Relaxed surfaces of ErMgHg2 (Fm-3m)

Miller indices refer to the conventional cell with roughly a = 7.0 Å. A slab's termination, or an adsorbate's site, needn't be the most stable one. Unless it was free, the lattice is the bulk crystal's, which may come from another functional.

A (110) slab (6 Er, 12 Hg and 6 Mg atoms), relaxed in LDA:
24
Lattice="4.899 0 0 0 6.9283 0 0 0 27.5276" pbc="T T F"
Hg 2.45 1.723 7.584
Mg 0 3.464 7.625
Hg 2.45 5.205 7.584
Er 0 0 7.676
Mg 2.45 0 10.12
Hg 0 1.718 10.067
Er 2.45 3.464 10.064
Hg 0 5.211 10.067
Hg 2.45 1.745 12.539
Mg 0 3.464 12.51
Hg 2.45 5.184 12.539
Er 0 0 12.551
Mg 2.45 0 15.017
Hg 0 1.719 14.989
Er 2.45 3.464 14.976
Hg 0 5.209 14.989
Mg 0 3.464 17.407
Er 0 0 17.464
Hg 2.45 1.747 17.461
Hg 2.45 5.182 17.461
Mg 2.45 0 19.902
Hg 0 1.741 19.944
Er 2.45 3.464 19.852
Hg 0 5.187 19.944

A (111) slab (4 Er, 8 Hg and 4 Mg atoms), relaxed in LDA with the first 6 atoms held:
16
Lattice="4.899 0 0 -2.4495 4.2427 0 0 0 30.2801" pbc="T T F"
Hg 0 0 12.64
Er 0 2.828 13.64
Hg 2.45 1.414 14.64
Mg 0 0 15.64
Hg 0 2.828 16.64
Er 2.45 1.414 17.64
Mg 0 2.828 7.795
Hg 2.45 1.414 8.455
Er 0 0 9.587
Hg 0 2.828 10.67
Mg 2.45 1.414 11.593
Hg 0 0 18.68
Mg 0 2.828 19.574
Hg 2.45 1.414 20.762
Er 0 0 21.664
Hg 0 2.828 22.436

A (331) slab (14 Er, 28 Hg and 14 Mg atoms), relaxed in LDA:
56
Lattice="4.899 0 0 0 21.3544 0 0 0 26.4062" pbc="T T F"
Mg 0 3.3 7.806
Hg 2.45 1.696 8.059
Hg 0 12.143 8.336
Er 0 0.052 8.464
Er 2.45 10.548 8.52
Hg 0 8.875 8.769
Hg 2.45 19.737 8.795
Mg 2.45 7.272 9.218
Mg 0 18.063 9.199
Hg 0 5.704 9.335
Hg 2.45 16.362 9.542
Er 2.45 3.984 9.985
Er 0 14.659 9.952
Hg 2.45 12.96 10.271
Hg 0 2.262 10.49
Mg 2.45 0.577 10.848
Mg 0 11.177 10.983
Hg 0 20.259 11.206
Hg 2.45 9.532 11.26
Er 0 7.834 11.586
Er 2.45 18.554 11.585
Hg 2.45 6.165 12.022
Hg 0 16.846 11.991
Mg 0 4.519 12.408
Mg 2.45 15.169 12.363
Hg 0 13.537 12.723
Hg 2.45 2.83 12.801
Er 0 1.124 13.203
Er 2.45 11.801 13.203
Hg 2.45 20.773 13.605
Hg 0 10.065 13.683
Mg 2.45 8.434 14.043
Mg 0 19.083 13.999
Hg 0 6.757 14.415
Hg 2.45 17.437 14.384
Er 2.45 5.048 14.821
Er 0 15.768 14.82
Hg 2.45 14.07 15.146
Hg 0 3.343 15.2
Mg 0 12.425 15.423
Mg 2.45 1.671 15.558
Hg 0 21.34 15.916
Hg 2.45 10.642 16.135
Er 2.45 19.618 16.421
Er 0 8.943 16.454
Hg 2.45 7.24 16.864
Hg 0 17.898 17.071
Mg 0 5.539 17.207
Mg 2.45 16.33 17.188
Hg 2.45 3.865 17.611
Hg 0 14.727 17.637
Er 0 2.196 17.942
Er 2.45 13.054 17.886
Hg 0 11.46 18.07
Hg 2.45 0.552 18.348
Mg 0 20.302 18.6

A (211) slab (8 Er, 16 Hg and 8 Mg atoms), relaxed in LDA:
32
Lattice="4.899 0 0 0 12.0001 0 0 0 25.1796" pbc="T T F"
Hg 2.45 2.915 7.734
Mg 2.45 6.008 7.802
Hg 2.45 8.938 7.847
Er 2.45 11.942 7.803
Hg 0 4.861 8.721
Hg 0 10.802 8.816
Mg 0 1.919 8.941
Er 0 7.847 9.096
Hg 2.45 1.058 10.504
Er 2.45 4.056 10.452
Mg 2.45 9.99 10.527
Hg 2.45 7.029 10.642
Er 0 11.958 11.725
Hg 0 2.979 11.801
Mg 0 5.952 11.913
Hg 0 8.94 11.903
Mg 2.45 2.049 13.267
Hg 2.45 11.06 13.277
Hg 2.45 5.021 13.379
Er 2.45 8.042 13.455
Hg 0 0.971 14.538
Er 0 3.944 14.727
Hg 0 6.942 14.676
Mg 0 10.011 14.652
Er 2.45 0.153 16.084
Mg 2.45 6.081 16.239
Hg 2.45 9.198 16.364
Hg 2.45 3.139 16.459
Hg 0 11.063 17.332
Mg 0 1.992 17.378
Hg 0 5.085 17.445
Er 0 8.058 17.377
